Relaxed crystal structures

LuAlMoO6 (Pna21), relaxed in r2SCAN+U:
{"group": "Pna2_1", "cell": {"a": 10.691, "b": 5.047, "c": 7.142}, "sites": [["Lu", "4a", 0.4579, 0.0449, 0.25], ["Mo", "4a", 0.3507, 0.551, 0.5043], ["Al", "4a", 0.3677, 0.5375, 0.9938], ["O", "4a", 0.2891, 0.8792, 0.4348], ["O", "4a", 0.2882, 0.8693, 0.0641], ["O", "4a", 0.5264, 0.7486, 0.4574], ["O", "4a", 0.5234, 0.729, 0.0415], ["O", "4a", 0.62, 0.3298, 0.2513], ["O", "4a", 0.3553, 0.439, 0.2499]]}

Lu4HfMo3O14 (R-3), relaxed in r2SCAN+U:
{"group": "R-3", "cell": {"a": 7.23, "c": 17.777}, "sites": [["Hf", "3a", 0, 0, 0], ["Mo", "9d", 0.5, 0, 0.5], ["Lu", "3b", 0, 0, 0.5], ["Lu", "9e", 0.5, 0, 0], ["O", "6c", 0, 0, 0.3751], ["O", "18f", 0.8656, 0.1576, 0.0538], ["O", "18f", 0.1498, 0.8609, 0.1955]]}

Lu4Pt3GeO14 (R-3m), no spin, relaxed in r2SCAN+U:
{"group": "R-3m", "cell": {"a": 7.046, "c": 17.552}, "sites": [["Lu", "3a", 0, 0, 0], ["Lu", "9d", 0.5, 0, 0.5], ["Pt", "9e", 0.5, 0, 0], ["Ge", "3b", 0, 0, 0.5], ["O", "6c", 0, 0, 0.1253], ["O", "18h", 0.1362, 0.8638, 0.4464], ["O", "18h", 0.1453, 0.8547, 0.7]]}

Dy4HfMo3O14 (R-3), relaxed in r2SCAN+U:
{"group": "R-3", "cell": {"a": 7.289, "c": 17.926}, "sites": [["Hf", "3a", 0, 0, 0], ["Mo", "9d", 0.5, 0, 0.5], ["Dy", "3b", 0, 0, 0.5], ["Dy", "9e", 0.5, 0, 0], ["O", "6c", 0, 0, 0.3752], ["O", "18f", 0.8649, 0.1539, 0.0544], ["O", "18f", 0.148, 0.8625, 0.1948]]}

BiAlMoO6 (Pna21), relaxed in r2SCAN+U:
{"group": "Pna2_1", "cell": {"a": 10.785, "b": 5.279, "c": 7.347}, "sites": [["Bi", "4a", 0.4673, 0.059, 0.255], ["Mo", "4a", 0.3479, 0.5512, 0.503], ["Al", "4a", 0.3695, 0.543, 0.0004], ["O", "4a", 0.2755, 0.8545, 0.4556], ["O", "4a", 0.2787, 0.8469, 0.0579], ["O", "4a", 0.5223, 0.7326, 0.4707], ["O", "4a", 0.5218, 0.7256, 0.0422], ["O", "4a", 0.6239, 0.3427, 0.2568], ["O", "4a", 0.3578, 0.462, 0.2574]]}

LuBiGa2Mo2O12 (Pc), relaxed in r2SCAN+U:
{"group": "Pn", "cell": {"a": 7.323, "b": 10.969, "c": 5.178, "beta": 90.18}, "sites": [["Bi", "2a", 0.2583, 0.2174, 0.0547], ["Lu", "2a", 0.7511, 0.2942, 0.9538], ["Mo", "2a", 0.5109, 0.1015, 0.5512], ["Mo", "2a", 0.9972, 0.4009, 0.453], ["Ga", "2a", 0.994, 0.1191, 0.5333], ["Ga", "2a", 0.4939, 0.3866, 0.4641], ["O", "2a", 0.4454, 0.0336, 0.8592], ["O", "2a", 0.9326, 0.4556, 0.1251], ["O", "2a", 0.0621, 0.0273, 0.8581], ["O", "2a", 0.5665, 0.4617, 0.1174], ["O", "2a", 0.473, 0.2763, 0.7486], ["O", "2a", 0.9533, 0.2306, 0.2521], ["O", "2a", 0.0328, 0.281, 0.7226], ["O", "2a", 0.5483, 0.2282, 0.2671], ["O", "2a", 0.2478, 0.3735, 0.3331], ["O", "2a", 0.7502, 0.1332, 0.6757], ["O", "2a", 0.2601, 0.1146, 0.4531], ["O", "2a", 0.7545, 0.4016, 0.5667]]}

LaBiAl2Mo2O12 (Pc), relaxed in r2SCAN+U:
{"group": "Pn", "cell": {"a": 7.411, "b": 10.677, "c": 5.363, "beta": 89.99}, "sites": [["Bi", "2a", 0.2594, 0.2146, 0.0863], ["La", "2a", 0.7566, 0.2905, 0.9622], ["Mo", "2a", 0.5124, 0.1003, 0.5597], ["Mo", "2a", 0.0017, 0.3995, 0.459], ["Al", "2a", 0.008, 0.1165, 0.5435], ["Al", "2a", 0.4971, 0.384, 0.4646], ["O", "2a", 0.4571, 0.0291, 0.8562], ["O", "2a", 0.9558, 0.4673, 0.1432], ["O", "2a", 0.0501, 0.029, 0.8474], ["O", "2a", 0.5568, 0.4686, 0.1521], ["O", "2a", 0.4746, 0.2718, 0.7279], ["O", "2a", 0.9739, 0.2255, 0.2702], ["O", "2a", 0.0381, 0.2735, 0.7151], ["O", "2a", 0.5371, 0.2315, 0.2764], ["O", "2a", 0.2561, 0.3785, 0.3517], ["O", "2a", 0.7558, 0.1227, 0.6316], ["O", "2a", 0.257, 0.1081, 0.4549], ["O", "2a", 0.7568, 0.3951, 0.5313]]}

SmBiAl2Mo2O12 (Pc), relaxed in r2SCAN+U:
{"group": "Pn", "cell": {"a": 7.323, "b": 10.709, "c": 5.258, "beta": 90.02}, "sites": [["Bi", "2a", 0.2593, 0.2154, 0.0676], ["Sm", "2a", 0.7544, 0.2935, 0.9566], ["Mo", "2a", 0.5102, 0.1003, 0.5562], ["Mo", "2a", 1.0008, 0.3998, 0.4535], ["Al", "2a", 0.0019, 0.1185, 0.541], ["Al", "2a", 0.4972, 0.3841, 0.462], ["O", "2a", 0.4522, 0.0293, 0.8596], ["O", "2a", 0.9467, 0.4636, 0.1317], ["O", "2a", 0.0542, 0.0293, 0.8489], ["O", "2a", 0.5608, 0.4652, 0.1404], ["O", "2a", 0.4719, 0.2753, 0.7352], ["O", "2a", 0.9649, 0.2266, 0.265], ["O", "2a", 0.0362, 0.275, 0.719], ["O", "2a", 0.5418, 0.2312, 0.2733], ["O", "2a", 0.2545, 0.3769, 0.3451], ["O", "2a", 0.7549, 0.1266, 0.6484], ["O", "2a", 0.2561, 0.1103, 0.4569], ["O", "2a", 0.7538, 0.3983, 0.5439]]}

SmBiAl2Mo2O12 (P21), relaxed in r2SCAN:
{"group": "P2_1", "cell": {"a": 5.249, "b": 7.309, "c": 10.718, "beta": 90.06}, "sites": [["Bi", "2a", 0.0539, 0.2508, 0.4668], ["Sm", "2a", 0.4551, 0.2538, 0.9566], ["Mo", "2a", 0.5508, 0.4992, 0.3483], ["Mo", "2a", 0.9494, 0.5064, 0.8512], ["Al", "2a", 0.5402, 0.9949, 0.3659], ["Al", "2a", 0.9614, 0.9982, 0.8695], ["O", "2a", 0.8618, 0.4508, 0.2809], ["O", "2a", 0.6327, 0.4453, 0.785], ["O", "2a", 0.8519, 0.0541, 0.2807], ["O", "2a", 0.6429, 0.0577, 0.7843], ["O", "2a", 0.7344, 0.4643, 0.525], ["O", "2a", 0.7613, 0.466, 0.025], ["O", "2a", 0.7223, 0.0381, 0.5223], ["O", "2a", 0.7755, 0.0392, 0.0216], ["O", "2a", 0.3441, 0.2522, 0.6246], ["O", "2a", 0.1507, 0.2525, 0.1254], ["O", "2a", 0.4591, 0.2525, 0.3547], ["O", "2a", 0.0416, 0.2542, 0.8573]]}

SmBiAl2Mo2O12 (P21), relaxed in r2SCAN+U:
{"group": "P2_1", "cell": {"a": 5.25, "b": 7.309, "c": 10.715, "beta": 90.05}, "sites": [["Bi", "2a", 0.0542, 0.2507, 0.4664], ["Sm", "2a", 0.4552, 0.2537, 0.9566], ["Mo", "2a", 0.5508, 0.4993, 0.3483], ["Mo", "2a", 0.9495, 0.5064, 0.8513], ["Al", "2a", 0.5406, 0.995, 0.3656], ["Al", "2a", 0.9611, 0.9983, 0.8692], ["O", "2a", 0.8621, 0.4506, 0.281], ["O", "2a", 0.6326, 0.4452, 0.785], ["O", "2a", 0.8525, 0.0542, 0.2812], ["O", "2a", 0.6424, 0.0577, 0.7847], ["O", "2a", 0.7339, 0.4644, 0.5248], ["O", "2a", 0.7618, 0.4659, 0.0249], ["O", "2a", 0.7222, 0.0378, 0.5225], ["O", "2a", 0.7755, 0.0392, 0.0218], ["O", "2a", 0.3445, 0.2521, 0.6246], ["O", "2a", 0.1509, 0.2525, 0.1253], ["O", "2a", 0.4586, 0.2524, 0.3547], ["O", "2a", 0.042, 0.2542, 0.8573]]}

SmBiAl2Mo2O12 (P-3), relaxed in r2SCAN+U:
{"group": "P-3", "cell": {"a": 5.041, "c": 9.933}, "sites": [["Sm", "1a", 0, 0, 0], ["Bi", "1b", 0, 0, 0.5], ["Al", "2d", "1/3", "2/3", 0.25], ["Mo", "2d", "2/3", "1/3", 0.25], ["O", "6g", 0.3713, -0.0028, 0.1443], ["O", "6g", 0.6234, -0.0024, 0.3564]]}
